Relaxed structures: Hg0.625Zn0.375S/Cd0.25Mg0.75S on GaAs(001)

Each layer is strained to the substrate's lattice, and an alloy is one quasirandom cell.

A superlattice of the two layers (Cd7Hg17Mg17S48Zn7), relaxed in r2SCAN:
96
Lattice="7.9917 0 0 0 7.9917 0 0 0 34.6488" pbc="T T T"
Hg 3.99 0.004 0.634
Hg 0.011 0.003 0.686
Hg 0.024 3.99 0.736
Zn 3.994 3.991 0.69
S 2.147 3.993 2.102
S 5.857 3.994 2.068
S 2.009 0.002 2.241
S 5.988 0.001 2.216
Hg 5.937 2.046 3.689
Hg 5.937 5.946 3.685
Hg 2.059 2.038 3.762
Hg 2.059 5.954 3.756
S 7.962 2.135 5.212
S 7.962 5.856 5.208
S 4.034 1.997 5.37
S 4.033 5.996 5.366
Zn 4.03 0 6.603
Zn 4.033 3.998 6.595
Zn 7.917 3.997 6.589
Hg 7.882 7.991 6.593
S 1.981 3.997 7.705
S 2.104 0 7.857
S 5.978 3.996 7.941
S 5.826 0 8.099
Zn 5.954 2.044 9.281
Hg 2.055 2.055 9.327
Hg 2.055 5.938 9.328
Zn 5.954 5.948 9.282
S 7.86 2.009 10.602
S 7.86 5.983 10.602
S 4.14 2.147 10.761
S 4.14 5.844 10.762
Hg 4.038 0 12.108
Hg 7.944 0 12.142
Zn 4.052 3.995 12.175
Hg 7.974 3.996 12.2
S 2.145 3.996 13.519
S 2 -0.001 13.64
S 5.868 3.996 13.615
S 5.988 0 13.747
Hg 2.044 2.031 15.164
Hg 5.959 2.039 15.228
Hg 2.046 5.961 15.166
Hg 5.957 5.953 15.227
S 0.021 2.078 16.709
S 0.02 5.911 16.711
S 3.983 2.009 16.818
S 3.984 5.984 16.822
Cd 7.975 -0.001 18.13
Mg 4.017 0.003 18.168
Mg 4.015 3.994 18.198
Mg 7.981 3.993 18.181
S 1.996 3.994 19.53
S 2.053 0.003 19.567
S 5.944 0.007 19.648
S 6.004 3.99 19.61
Mg 5.996 2.007 21.036
Mg 5.997 5.986 21.012
Cd 2.004 2.009 21.084
Cd 2.006 5.985 21.078
S 4.076 2.002 22.525
S 7.922 2 22.519
S 4.085 5.989 22.503
S 7.915 5.993 22.497
Mg 4.026 4.004 23.891
Mg 7.968 4.005 23.892
Mg 4.027 7.983 23.887
Mg 7.97 7.984 23.888
S 2.004 4.064 25.229
S 2.002 7.928 25.232
S 5.994 3.997 25.309
S 5.999 7.989 25.31
Cd 2.009 2.001 26.698
Mg 5.991 1.997 26.681
Mg 2.006 5.994 26.707
Mg 5.99 5.992 26.691
S 7.922 2.043 28.129
S 7.983 5.943 28.071
S 4.009 6 28.099
S 4.074 1.991 28.156
Mg 4.039 4.011 29.503
Mg 7.953 4.01 29.537
Mg 4.031 7.976 29.517
Cd 7.937 7.971 29.587
S 2.011 3.999 30.814
S 2.078 7.987 30.929
S 5.983 4.008 30.97
S 5.889 7.982 31.083
Cd 2.041 2.039 32.397
Mg 5.957 2.035 32.407
Cd 2.043 5.951 32.407
Mg 5.958 5.958 32.43
S 7.943 2.005 33.778
S 7.948 5.985 33.79
S 4.05 2.144 33.918
S 4.047 5.847 33.931
